Relaxed structures from a DFT study of Cr on W's site beside an adatom of H in free-standing monolayer 2H-WSe2

They can include metastable forms and reference structures, such as a clean host or a free molecule. Learned potentials proposed many of the starting structures, and made any amorphous part.

A slab (CrHSe72W35, net moment 3 μB), relaxed in r2SCAN+rVV10:
109
Lattice="19.7951 0 0 -9.8975 17.143 0 0 0 19" pbc="T T F"
Se -8.143 16.12 7.621
Se 6.584 1.908 7.739
Se 9.892 1.908 7.732
Se 13.201 1.917 7.745
Se 8.238 4.757 7.731
Se 11.545 4.76 7.733
Se -3.295 7.62 7.739
Se 3.293 7.612 7.737
Se 6.59 7.607 7.722
Se 9.893 7.607 7.715
Se 13.199 7.61 7.721
Se -4.93 10.461 7.709
Se -1.638 10.471 7.724
Se 1.651 10.473 7.725
Se 4.943 10.469 7.712
Se 8.241 10.462 7.703
Se 11.555 10.456 7.699
Se -6.554 13.29 7.683
Se -3.279 13.328 7.712
Se 0.008 13.334 7.72
Se 3.299 13.334 7.719
Se 6.589 13.323 7.697
Se 9.906 13.307 7.679
Se -4.925 16.193 7.727
Se -1.643 16.193 7.725
Se 1.648 16.198 7.729
Se 4.925 16.194 7.706
Se 8.219 16.189 7.716
Se 3.25 1.924 7.78
Se 16.518 1.936 7.799
Se 1.628 4.749 7.791
Se -1.648 4.782 7.774
Se 4.931 4.752 7.754
Se 14.849 4.768 7.754
Se 0.002 7.609 7.764
Se -0.041 1.813 8.045
Cr 10.052 16.787 9.239
W -8.207 14.232 9.336
W 8.253 14.257 9.345
W 9.895 0.001 9.395
W 13.196 0 9.398
W 4.941 2.845 9.422
W 8.241 2.856 9.399
W 11.538 2.858 9.401
W 14.834 2.871 9.429
W -3.307 5.74 9.427
W 3.295 5.73 9.423
W 6.595 5.713 9.4
W 9.89 5.713 9.391
W 13.189 5.721 9.402
W -4.953 8.576 9.389
W -1.652 8.585 9.406
W 1.658 8.583 9.406
W 4.95 8.574 9.389
W 8.245 8.566 9.377
W 11.544 8.565 9.377
W -6.584 11.408 9.366
W -3.29 11.426 9.381
W 0.006 11.432 9.39
W 3.304 11.428 9.383
W 6.595 11.424 9.37
W 9.902 11.415 9.356
W -4.935 14.267 9.371
W -1.64 14.285 9.386
W 1.652 14.287 9.387
W 4.953 14.292 9.377
W -6.586 17.126 9.391
W -3.285 17.141 9.396
W 6.522 17.139 9.399
W 1.679 2.909 9.513
W -1.716 2.991 9.526
W -0.011 5.725 9.458
Se 9.893 7.623 11.047
Se -4.946 10.48 11.047
Se 4.957 10.484 11.048
Se 8.253 10.478 11.031
Se 11.547 10.474 11.031
Se -6.583 13.305 11.032
Se -3.292 13.329 11.046
Se 3.308 13.333 11.045
Se 6.616 13.334 11.031
Se 9.913 13.321 11.009
Se -8.228 16.131 11.009
Se -4.934 16.167 11.047
Se 8.264 16.212 10.97
H -0.125 0.78 11.127
Se 3.314 1.87 11.104
Se 6.604 1.896 11.072
Se 9.89 1.903 11.064
Se 13.175 1.903 11.074
Se 16.456 1.889 11.106
Se 1.679 4.839 11.138
Se 4.956 4.764 11.076
Se 8.246 4.763 11.062
Se 11.535 4.767 11.062
Se 14.823 4.783 11.085
Se 3.313 7.646 11.073
Se 6.602 7.626 11.054
Se 13.186 7.631 11.056
Se -3.316 7.659 11.073
Se 0.004 7.662 11.084
Se -1.647 10.494 11.06
Se 1.658 10.494 11.06
Se 0.006 13.336 11.054
Se -1.643 16.182 11.06
Se 1.646 16.188 11.058
Se 4.925 16.168 11.076
Se -1.695 4.886 11.167
Se -0.024 2.252 11.379

A slab (CrHSe72W35, charge +1), relaxed in r2SCAN+rVV10:
109
Lattice="19.7951 0 0 -9.8975 17.143 0 0 0 19" pbc="T T F"
Se 3.302 1.906 7.213
Se 6.599 1.905 7.205
Se 9.895 1.906 7.202
Se 13.193 1.906 7.213
Se 16.49 1.918 7.203
Se -1.646 4.765 7.208
Se 1.651 4.767 7.202
Se 4.95 4.762 7.205
Se 8.247 4.761 7.203
Se 11.545 4.762 7.203
Se 14.843 4.766 7.205
Se -3.299 7.618 7.205
Se 0.001 7.62 7.205
Se 3.299 7.617 7.205
Se 6.599 7.616 7.202
Se 9.897 7.616 7.203
Se 13.196 7.618 7.203
Se -4.949 10.476 7.205
Se -1.649 10.476 7.204
Se 1.65 10.476 7.203
Se 4.948 10.469 7.206
Se 8.247 10.472 7.213
Se 11.549 10.47 7.205
Se -6.593 13.334 7.208
Se -3.298 13.333 7.205
Se 0 13.333 7.203
Se 3.3 13.333 7.215
Se 6.586 13.318 7.195
Se 9.906 13.321 7.203
Se -4.943 16.188 7.202
Se -1.65 16.191 7.205
Se 1.644 16.192 7.206
Se 4.93 16.187 7.195
Se 0.01 1.874 7.261
Se -8.269 16.214 7.261
Se 8.291 16.215 7.344
W 3.327 0 8.881
W 6.6 0 8.872
W 9.894 0.003 8.871
W 16.397 0.042 8.882
Cr 0.089 0.051 8.899
W -1.659 2.87 8.88
W 1.663 2.88 8.881
W 4.954 2.86 8.874
W 8.248 2.857 8.87
W 11.54 2.859 8.872
W 14.845 2.868 8.877
W 0.004 5.716 8.874
W 3.301 5.714 8.872
W 6.599 5.714 8.87
W 9.897 5.713 8.869
W 13.193 5.715 8.87
W 16.493 5.714 8.873
W -4.95 8.57 8.87
W -1.65 8.571 8.87
W 1.65 8.572 8.87
W 4.951 8.566 8.871
W 8.247 8.564 8.871
W 11.547 8.567 8.87
W -3.299 11.428 8.87
W 0.001 11.429 8.87
W 3.299 11.421 8.872
W 6.589 11.425 8.877
W 9.906 11.421 8.877
W 13.196 11.425 8.873
W 8.236 14.178 8.882
W -8.241 14.271 8.88
W -4.944 14.288 8.874
W -1.648 14.285 8.87
W 1.644 14.289 8.872
W 4.958 14.29 8.878
W 3.292 17.136 8.877
Se 8.296 16.217 10.323
Se 0.015 1.899 10.514
Se 3.31 1.911 10.544
Se 6.603 1.906 10.538
Se 9.894 1.906 10.538
Se 13.186 1.91 10.537
Se -1.647 4.773 10.544
Se 1.654 4.777 10.548
Se 4.952 4.765 10.538
Se 8.248 4.761 10.535
Se 11.544 4.764 10.537
Se 14.84 4.773 10.541
Se -3.3 7.621 10.537
Se 0 7.624 10.537
Se 3.299 7.619 10.537
Se 6.598 7.614 10.538
Se 9.898 7.614 10.537
Se 13.197 7.618 10.536
Se -4.947 10.474 10.537
Se -1.649 10.476 10.535
Se 1.648 10.475 10.538
Se 4.943 10.464 10.54
Se 8.247 10.464 10.537
Se 11.554 10.464 10.541
Se -6.587 13.329 10.544
Se -3.295 13.331 10.537
Se -0.002 13.331 10.538
Se 3.294 13.33 10.533
Se -8.245 16.206 10.514
Se -4.933 16.186 10.548
Se -1.649 16.19 10.537
Se 1.637 16.191 10.54
Se 16.483 1.932 10.556
Se 6.576 13.309 10.563
Se 9.915 13.308 10.556
Se 4.917 16.183 10.564
H 8.252 16.192 11.805

A slab (CrHSe72W35, charge +1, net moment 2 μB), relaxed in r2SCAN+rVV10:
109
Lattice="19.7951 0 0 -9.8975 17.143 0 0 0 19" pbc="T T F"
Se -0.003 1.937 7.211
Se 3.321 1.915 7.212
Se 6.614 1.904 7.236
Se 1.655 4.783 7.229
Se 4.958 4.773 7.236
Se 8.258 4.766 7.248
Se -0.003 7.625 7.248
Se 3.304 7.629 7.244
Se -3.294 13.325 7.248
Se -8.22 16.169 7.209
Se -4.926 16.181 7.229
Se -1.637 16.187 7.244
Se 9.906 1.906 7.253
Se 13.205 1.903 7.278
Se 16.492 1.866 7.306
Se -1.658 4.767 7.253
Se 11.552 4.76 7.263
Se 14.844 4.753 7.27
Se -3.303 7.615 7.262
Se 6.605 7.623 7.253
Se 9.899 7.622 7.263
Se 13.197 7.618 7.264
Se -4.952 10.473 7.261
Se -1.648 10.475 7.253
Se 1.652 10.478 7.256
Se 4.952 10.48 7.265
Se 8.251 10.482 7.278
Se 11.54 10.477 7.27
Se -6.598 13.322 7.254
Se 0.005 13.332 7.255
Se 3.31 13.338 7.28
Se 6.599 13.341 7.298
Se 9.864 13.345 7.306
Se 1.656 16.189 7.265
Se 4.956 16.185 7.297
Se 8.296 16.217 7.45
Cr 0.189 0.104 8.772
W 3.317 0.008 8.876
W 6.608 -0.002 8.904
W 9.896 0.002 8.92
W -1.651 2.873 8.929
W 1.667 2.866 8.876
W 4.958 2.861 8.893
W 8.251 2.86 8.912
W 11.544 2.855 8.931
W 0.002 5.718 8.909
W 3.304 5.722 8.904
W 6.603 5.713 8.912
W 9.9 5.714 8.924
W 13.197 5.715 8.932
W 16.494 5.71 8.93
W -4.949 8.57 8.929
W -1.649 8.573 8.921
W 1.651 8.568 8.916
W 4.95 8.567 8.92
W 8.247 8.568 8.931
W 11.549 8.569 8.932
W -3.297 11.425 8.921
W 0 11.427 8.921
W 3.296 11.422 8.932
W 6.592 11.419 8.946
W 13.195 11.426 8.93
W -8.237 14.276 8.929
W -4.943 14.283 8.909
W -1.65 14.286 8.916
W 1.644 14.283 8.932
W 3.29 17.141 8.946
W 14.85 2.859 8.95
W 9.902 11.428 8.95
W 8.213 14.231 9.018
W 4.948 14.284 8.967
W 6.533 17.136 9.018
Se 0.013 1.857 10.504
Se 3.306 1.907 10.549
Se -8.282 16.225 10.507
Se 6.597 1.904 10.569
Se 9.887 1.905 10.588
Se 13.186 1.912 10.608
Se 16.504 1.928 10.629
Se -1.637 4.775 10.592
Se 1.657 4.753 10.563
Se 4.949 4.758 10.569
Se 8.246 4.759 10.583
Se 11.543 4.762 10.595
Se 14.845 4.772 10.605
Se -3.295 7.62 10.592
Se 0.003 7.616 10.582
Se 3.298 7.612 10.582
Se 6.595 7.608 10.588
Se 9.897 7.613 10.595
Se 13.2 7.619 10.598
Se -4.944 10.477 10.592
Se -1.648 10.475 10.588
Se 1.643 10.466 10.589
Se 4.936 10.455 10.599
Se 8.249 10.461 10.608
Se 11.557 10.467 10.605
Se -6.581 13.337 10.591
Se -3.299 13.334 10.582
Se -0.011 13.33 10.59
Se 3.278 13.32 10.607
Se 6.557 13.277 10.648
Se 9.924 13.324 10.629
Se -4.952 16.199 10.563
Se -1.655 16.191 10.581
Se 1.626 16.188 10.598
Se 4.88 16.18 10.649
Se 8.164 16.14 10.782
H 7.211 15.591 11.791

A slab (CrHSe72W35, charge +1), relaxed in r2SCAN+rVV10:
109
Lattice="19.7951 0 0 -9.8975 17.143 0 0 0 19" pbc="T T F"
Se -6.596 13.335 7.748
Se 3.294 1.908 7.773
Se 6.598 1.906 7.755
Se 9.9 1.905 7.752
Se 13.202 1.904 7.768
Se 16.51 1.904 7.814
Se -1.641 4.755 7.81
Se 1.645 4.764 7.779
Se 4.947 4.765 7.762
Se 8.249 4.763 7.752
Se 11.552 4.762 7.758
Se 14.855 4.756 7.778
Se -3.297 7.613 7.77
Se 0.003 7.617 7.772
Se 3.302 7.615 7.762
Se 6.6 7.618 7.752
Se 9.899 7.618 7.751
Se 13.199 7.615 7.757
Se -4.949 10.474 7.753
Se -1.648 10.473 7.756
Se 1.652 10.474 7.755
Se 4.952 10.475 7.754
Se 8.249 10.475 7.752
Se 11.548 10.475 7.752
Se -3.299 13.333 7.753
Se 0.001 13.332 7.751
Se 3.301 13.332 7.755
Se 6.597 13.334 7.755
Se 9.895 13.334 7.76
Se -8.296 16.216 7.829
Se -4.953 16.189 7.753
Se -1.65 16.192 7.752
Se 1.654 16.191 7.757
Se 4.955 16.186 7.766
Se 8.289 16.213 7.833
Se 0.002 1.86 7.869
W 3.319 0 9.434
W 6.597 -0.001 9.42
W 9.897 0.001 9.418
W 4.957 2.86 9.428
W 8.251 2.858 9.418
W 11.544 2.857 9.424
W 3.303 5.716 9.437
W 6.602 5.716 9.421
W 9.898 5.715 9.418
W 13.197 5.715 9.431
W -1.648 8.577 9.431
W 1.657 8.576 9.428
W 4.954 8.571 9.421
W 8.25 8.57 9.417
W 11.548 8.57 9.418
W 14.842 8.574 9.424
W -6.598 11.43 9.418
W -3.299 11.428 9.419
W 0.002 11.429 9.42
W 3.302 11.426 9.42
W 6.6 11.427 9.421
W 9.898 11.424 9.42
W -4.95 14.285 9.42
W -1.648 14.286 9.417
W 1.649 14.284 9.419
W 4.949 14.278 9.427
W 8.24 14.263 9.436
W 11.555 14.26 9.427
W 3.299 17.138 9.431
W -1.646 2.866 9.503
W 1.678 2.88 9.46
W 14.834 2.858 9.451
W -3.304 5.722 9.452
W 0.013 5.726 9.456
W 6.585 17.126 9.454
Cr 9.888 17.129 9.464
Se 0.137 1.773 11.118
Se 3.336 1.901 11.109
Se 6.609 1.903 11.087
Se 9.893 1.903 11.086
Se 13.172 1.898 11.101
Se 16.423 1.864 11.128
Se 1.667 4.782 11.128
Se 4.963 4.766 11.094
Se 8.252 4.762 11.085
Se 11.54 4.763 11.089
Se 14.831 4.77 11.113
Se -1.649 4.86 11.138
Se -3.308 7.644 11.101
Se 0.01 7.648 11.104
Se 3.31 7.628 11.094
Se 6.604 7.62 11.087
Se 9.898 7.619 11.084
Se 13.191 7.624 11.091
Se -4.951 10.481 11.086
Se -1.649 10.486 11.089
Se 1.653 10.484 11.089
Se 4.952 10.475 11.087
Se 8.249 10.471 11.086
Se 11.549 10.473 11.084
Se -6.588 13.326 11.094
Se -3.296 13.333 11.083
Se -0.001 13.334 11.084
Se 3.294 13.327 11.088
Se 6.59 13.32 11.1
Se 9.901 13.319 11.095
Se -8.267 16.182 11.058
Se -4.939 16.18 11.096
Se -1.649 16.189 11.083
Se 1.642 16.185 11.088
Se 4.932 16.166 11.108
Se 8.279 16.182 11.074
H -1.356 2.735 11.252

A slab (CrHSe72W35, charge +1), relaxed in r2SCAN+rVV10:
109
Lattice="19.7951 0 0 -9.8975 17.143 0 0 0 19" pbc="T T F"
Se 3.291 1.9 7.833
Se 6.595 1.906 7.815
Se 9.898 1.906 7.807
Se 13.201 1.905 7.814
Se 16.505 1.899 7.832
Se -1.645 4.755 7.821
Se 1.646 4.755 7.821
Se 4.948 4.758 7.815
Se 8.248 4.761 7.807
Se 11.548 4.761 7.807
Se 14.848 4.758 7.814
Se -3.3 7.615 7.809
Se 0 7.615 7.813
Se 3.3 7.615 7.81
Se 6.6 7.618 7.807
Se 9.898 7.619 7.807
Se 13.196 7.618 7.807
Se -4.952 10.477 7.809
Se -1.651 10.475 7.807
Se 1.651 10.475 7.807
Se 4.952 10.477 7.809
Se 8.251 10.479 7.815
Se 11.544 10.479 7.815
Se -6.602 13.34 7.821
Se -3.302 13.335 7.813
Se 0 13.335 7.807
Se 3.302 13.335 7.813
Se 6.602 13.339 7.821
Se 9.898 13.343 7.833
Se -4.956 16.191 7.821
Se -1.652 16.193 7.809
Se 1.652 16.193 7.809
Se 4.956 16.19 7.82
Se 0.001 1.839 7.927
Se -8.304 16.223 7.928
Se 8.305 16.223 7.927
W 3.321 0.005 9.509
W 6.6 0.001 9.481
W 9.898 0.003 9.473
W 13.196 0.001 9.481
W 16.474 0.005 9.508
W 1.665 2.873 9.508
W 4.949 2.857 9.488
W 8.25 2.858 9.475
W 11.546 2.858 9.475
W 14.846 2.857 9.488
W 18.131 2.873 9.508
W -3.301 5.714 9.481
W 0 5.716 9.486
W 3.301 5.714 9.481
W 6.6 5.714 9.475
W 9.898 5.714 9.473
W 13.196 5.714 9.475
W -1.651 8.571 9.474
W 1.651 8.572 9.474
W 4.951 8.57 9.474
W 8.249 8.569 9.475
W 11.547 8.569 9.475
W 14.844 8.57 9.473
W -6.599 11.427 9.481
W -3.3 11.427 9.474
W 0 11.429 9.472
W 3.3 11.427 9.474
W 6.599 11.426 9.481
W 9.898 11.428 9.488
W -4.948 14.285 9.486
W -1.648 14.287 9.474
W 1.649 14.287 9.474
W 4.948 14.285 9.486
W 8.242 14.264 9.508
W 11.553 14.264 9.509
Cr 0.001 -0.001 9.571
Se 6.608 1.907 11.147
Se 9.898 1.906 11.141
Se 13.188 1.907 11.146
Se 4.956 4.768 11.147
Se 8.251 4.763 11.14
Se 11.545 4.763 11.14
Se 14.84 4.768 11.146
Se -3.301 7.623 11.141
Se 0 7.628 11.143
Se 3.302 7.624 11.142
Se 6.6 7.618 11.141
Se 9.898 7.616 11.14
Se 13.196 7.618 11.14
Se -4.946 10.471 11.141
Se -1.649 10.477 11.139
Se 1.649 10.477 11.139
Se 4.946 10.471 11.142
Se 8.246 10.467 11.146
Se 11.55 10.467 11.146
Se -3.291 13.328 11.143
Se 0 13.332 11.139
Se 3.291 13.328 11.143
Se -1.644 16.19 11.141
Se 1.644 16.19 11.141
Se 3.315 1.914 11.173
Se 16.48 1.913 11.172
Se 0 1.961 11.151
Se -1.655 4.787 11.162
Se 1.655 4.787 11.163
Se -6.579 13.315 11.162
Se 6.579 13.316 11.162
Se 9.897 13.315 11.173
Se -8.194 16.159 11.154
Se -4.923 16.182 11.163
Se 4.924 16.182 11.162
Se 8.199 16.162 11.15
H -9.875 17.13 11.193

A slab (CrHSe72W35, charge +1, net moment 2 μB), relaxed in r2SCAN+rVV10:
109
Lattice="19.7951 0 0 -9.8975 17.143 0 0 0 19" pbc="T T F"
Se 9.899 13.31 7.645
Se 3.264 1.929 7.749
Se 6.591 1.912 7.702
Se 9.899 1.907 7.692
Se 13.208 1.912 7.702
Se 16.539 1.927 7.75
Se -1.637 4.761 7.738
Se 1.641 4.758 7.74
Se 4.943 4.754 7.712
Se 8.246 4.758 7.691
Se 11.553 4.758 7.692
Se 14.856 4.753 7.713
Se -3.293 7.613 7.697
Se 0.001 7.606 7.717
Se 3.296 7.614 7.694
Se 6.597 7.609 7.68
Se 9.899 7.607 7.674
Se 13.201 7.61 7.68
Se -4.939 10.467 7.671
Se -1.647 10.474 7.683
Se 1.648 10.473 7.683
Se 4.941 10.467 7.67
Se 8.243 10.461 7.663
Se 11.555 10.461 7.663
Se -6.581 13.319 7.66
Se -3.291 13.335 7.676
Se 0 13.334 7.68
Se 3.293 13.334 7.675
Se 6.583 13.317 7.659
Se -8.216 16.179 7.654
Se -4.941 16.2 7.689
Se -1.649 16.197 7.689
Se 1.651 16.197 7.69
Se 4.94 16.197 7.684
Se 8.218 16.177 7.658
Se 0.001 1.851 7.927
Cr 9.906 16.91 9.232
W 4.954 8.573 9.347
W 8.252 8.567 9.338
W 11.547 8.566 9.339
W 14.843 8.573 9.348
W -6.592 11.419 9.331
W -3.299 11.43 9.343
W 0.001 11.431 9.348
W 3.302 11.43 9.342
W 6.593 11.417 9.33
W 9.899 11.416 9.322
W -4.944 14.282 9.34
W -1.646 14.287 9.348
W 1.648 14.285 9.347
W 4.945 14.282 9.339
W 8.247 14.258 9.311
W 11.549 14.26 9.312
W 6.601 0.003 9.361
W 9.898 0.001 9.356
W 13.198 0.004 9.36
W 4.951 2.853 9.387
W 8.251 2.857 9.362
W 11.548 2.856 9.362
W 14.85 2.85 9.387
W -3.301 5.726 9.382
W 0.001 5.719 9.41
W 3.305 5.729 9.38
W 6.601 5.717 9.36
W 9.899 5.712 9.352
W 13.198 5.718 9.361
W -1.652 8.582 9.363
W 1.655 8.581 9.362
W -6.581 17.137 9.371
W 6.575 17.13 9.369
W -1.682 2.933 9.47
W 1.689 2.928 9.471
Se 6.614 1.9 11.037
Se 9.899 1.902 11.027
Se 13.185 1.9 11.037
Se 4.966 4.771 11.04
Se 8.254 4.766 11.024
Se 11.544 4.765 11.023
Se 14.833 4.769 11.04
Se -3.311 7.647 11.029
Se 3.314 7.648 11.03
Se 6.607 7.628 11.015
Se 9.899 7.621 11.01
Se 13.19 7.628 11.017
Se 0.002 7.656 11.04
Se -4.952 10.481 11.009
Se -1.652 10.492 11.019
Se 1.655 10.492 11.017
Se 4.953 10.48 11.008
Se 8.25 10.475 10.996
Se 11.547 10.474 10.996
Se -6.603 13.325 10.995
Se -3.298 13.332 11.01
Se 0.001 13.334 11.015
Se 3.3 13.331 11.009
Se 6.604 13.323 10.994
Se 9.899 13.318 10.983
Se -8.264 16.181 10.96
Se -4.934 16.172 11.026
Se -1.646 16.186 11.021
Se 1.648 16.186 11.02
Se 4.932 16.169 11.027
Se 8.264 16.182 10.953
Se 3.322 1.889 11.074
Se 16.483 1.885 11.072
Se -1.683 4.853 11.102
Se 1.688 4.852 11.1
H 0.006 0.785 11.214
Se 0.004 2.267 11.355

A slab (CrHSe72W35, charge +1, net moment 4 μB), relaxed in r2SCAN+rVV10:
109
Lattice="19.7951 0 0 -9.8975 17.143 0 0 0 19" pbc="T T F"
Se 0.008 2.065 7.139
Se 3.329 1.925 7.204
Se 6.619 1.905 7.242
Se -1.666 4.812 7.24
Se 1.674 4.834 7.214
Se 4.966 4.78 7.236
Se -0.002 7.649 7.246
Se 3.307 7.647 7.245
Se -6.584 13.303 7.24
Se -8.207 16.144 7.209
Se -4.926 16.185 7.232
Se 16.512 1.848 7.314
Se 9.91 1.901 7.263
Se 13.21 1.893 7.29
Se 14.846 4.744 7.272
Se 8.261 4.761 7.254
Se 11.554 4.752 7.271
Se -3.307 7.628 7.262
Se 6.605 7.621 7.262
Se 9.899 7.612 7.27
Se 13.196 7.61 7.265
Se -4.953 10.469 7.265
Se -1.651 10.486 7.258
Se 1.651 10.49 7.266
Se 4.946 10.476 7.279
Se 8.238 10.466 7.29
Se 11.537 10.463 7.278
Se -3.295 13.331 7.257
Se 0.004 13.336 7.267
Se 3.306 13.337 7.304
Se 6.583 13.317 7.316
Se 9.862 13.319 7.321
Se -1.638 16.188 7.253
Se 1.656 16.187 7.284
Se 4.949 16.169 7.321
Se 8.343 16.204 7.609
Cr 0.3 0.301 8.724
W 3.317 0.017 8.871
W 6.605 -0.001 8.91
W 9.892 0.001 8.934
W 11.549 2.849 8.941
W -1.634 2.921 8.905
W 1.68 2.919 8.856
W 4.959 2.866 8.892
W 8.255 2.858 8.92
W 0.007 5.739 8.901
W 3.315 5.743 8.903
W 6.607 5.71 8.918
W 9.901 5.706 8.931
W 13.203 5.71 8.936
W 16.49 5.721 8.928
W -1.651 8.583 8.923
W 1.652 8.579 8.921
W 4.948 8.564 8.931
W 8.248 8.557 8.942
W 11.552 8.555 8.937
W 14.841 8.568 8.932
W -3.301 11.427 8.926
W -0.006 11.432 8.932
W 13.196 11.423 8.933
W 11.578 14.214 8.922
W -4.954 14.285 8.912
W -1.65 14.289 8.926
W 14.861 2.851 8.954
W 3.293 11.419 8.95
W 6.581 11.4 8.968
W 9.893 11.4 8.962
W 1.637 14.283 8.951
W 4.944 14.272 8.998
W 3.291 17.138 8.967
W 6.511 17.113 9.044
W 8.181 14.151 9.061
Se 0.029 1.94 10.498
Se 3.298 1.917 10.539
Se -8.313 16.202 10.474
Se 6.593 1.907 10.572
Se 9.888 1.905 10.6
Se 13.194 1.914 10.619
Se 16.534 1.93 10.621
Se -1.635 4.801 10.584
Se 1.667 4.787 10.559
Se 4.95 4.76 10.571
Se 8.247 4.755 10.591
Se 11.548 4.758 10.6
Se 14.851 4.767 10.606
Se -3.297 7.627 10.593
Se 0.002 7.628 10.583
Se 3.296 7.619 10.59
Se 6.595 7.599 10.597
Se 9.901 7.602 10.603
Se 13.202 7.611 10.605
Se 4.926 10.439 10.619
Se 8.244 10.438 10.625
Se -4.947 10.473 10.597
Se -1.656 10.48 10.596
Se 1.634 10.468 10.602
Se 11.561 10.45 10.609
Se -6.574 13.326 10.604
Se -3.306 13.339 10.585
Se -0.02 13.33 10.605
Se 3.264 13.312 10.629
Se 9.942 13.286 10.641
Se -4.966 16.204 10.564
Se -1.664 16.193 10.592
Se 1.619 16.189 10.615
Se 6.529 13.236 10.699
Se 4.864 16.172 10.682
Se 8.158 16.099 10.782
H 7.26 15.614 11.861

A slab (CrHSe72W35, charge +1), relaxed in HSE06:
109
Lattice="19.7233 0 0 -9.8616 17.0809 0 0 0 19" pbc="T T F"
Se 3.292 1.9 7.218
Se 6.578 1.899 7.206
Se 9.861 1.9 7.203
Se 13.145 1.899 7.215
Se 16.432 1.912 7.212
Se 4.934 4.747 7.206
Se 8.219 4.745 7.204
Se 11.504 4.745 7.204
Se -1.641 4.76 7.206
Se 1.647 4.76 7.202
Se 14.79 4.751 7.207
Se -3.287 7.594 7.206
Se 0.002 7.596 7.207
Se 3.289 7.593 7.205
Se 6.576 7.589 7.203
Se 9.862 7.59 7.204
Se 13.15 7.592 7.204
Se -4.928 10.437 7.206
Se -1.641 10.439 7.205
Se 1.644 10.439 7.204
Se 4.929 10.431 7.207
Se 8.217 10.434 7.215
Se 11.509 10.432 7.207
Se -6.56 13.279 7.206
Se -3.282 13.284 7.207
Se 0.001 13.285 7.204
Se 3.287 13.285 7.218
Se 6.556 13.265 7.195
Se 9.872 13.275 7.212
Se -4.916 16.127 7.202
Se -1.641 16.132 7.205
Se 1.636 16.133 7.207
Se 4.905 16.126 7.195
Se 0.01 1.89 7.259
Se -8.218 16.144 7.258
Se 8.25 16.15 7.351
W 6.582 0 8.87
W 9.859 0.004 8.869
W 16.323 0.034 8.884
Cr 0.101 0.057 8.903
W 8.22 2.848 8.867
W 11.499 2.849 8.869
W -1.654 2.882 8.88
W 1.664 2.886 8.881
W 4.939 2.851 8.872
W 14.789 2.861 8.875
W -3.289 5.699 8.871
W 0.004 5.701 8.873
W 3.291 5.699 8.87
W 6.576 5.695 8.867
W 9.862 5.694 8.867
W 13.147 5.697 8.868
W -4.931 8.54 8.868
W -1.643 8.543 8.868
W 1.646 8.544 8.868
W 4.933 8.536 8.869
W 8.218 8.533 8.869
W 11.507 8.536 8.868
W -6.571 11.382 8.871
W -3.284 11.386 8.868
W 0.002 11.388 8.868
W 3.287 11.379 8.871
W 6.563 11.382 8.876
W 9.872 11.377 8.875
W 8.191 14.118 8.884
W -8.193 14.207 8.88
W -4.922 14.233 8.873
W -1.639 14.234 8.868
W 1.637 14.237 8.871
W 4.938 14.238 8.879
W -6.53 17.078 8.881
W 3.277 17.073 8.876
Se 8.251 16.151 10.33
Se 0.017 1.918 10.519
Se 3.301 1.906 10.537
Se 6.582 1.9 10.532
Se 9.859 1.901 10.533
Se 13.138 1.904 10.532
Se 16.424 1.929 10.547
Se 4.936 4.75 10.532
Se 8.22 4.745 10.529
Se 11.503 4.748 10.531
Se -1.642 4.769 10.543
Se 1.651 4.771 10.545
Se 14.786 4.759 10.536
Se -3.287 7.598 10.532
Se 0.002 7.601 10.532
Se 3.289 7.595 10.532
Se 6.576 7.587 10.533
Se 9.863 7.587 10.531
Se 13.15 7.592 10.531
Se -4.925 10.435 10.532
Se -1.641 10.439 10.531
Se 1.642 10.438 10.533
Se 4.924 10.425 10.536
Se 8.218 10.425 10.532
Se 11.514 10.425 10.536
Se -6.552 13.274 10.543
Se -3.278 13.281 10.532
Se -0.001 13.283 10.533
Se 3.28 13.28 10.529
Se 9.882 13.259 10.547
Se -8.191 16.135 10.52
Se -4.904 16.125 10.545
Se -1.639 16.131 10.532
Se 1.628 16.132 10.536
Se 6.545 13.253 10.565
Se 4.888 16.122 10.565
H 8.162 16.099 11.805
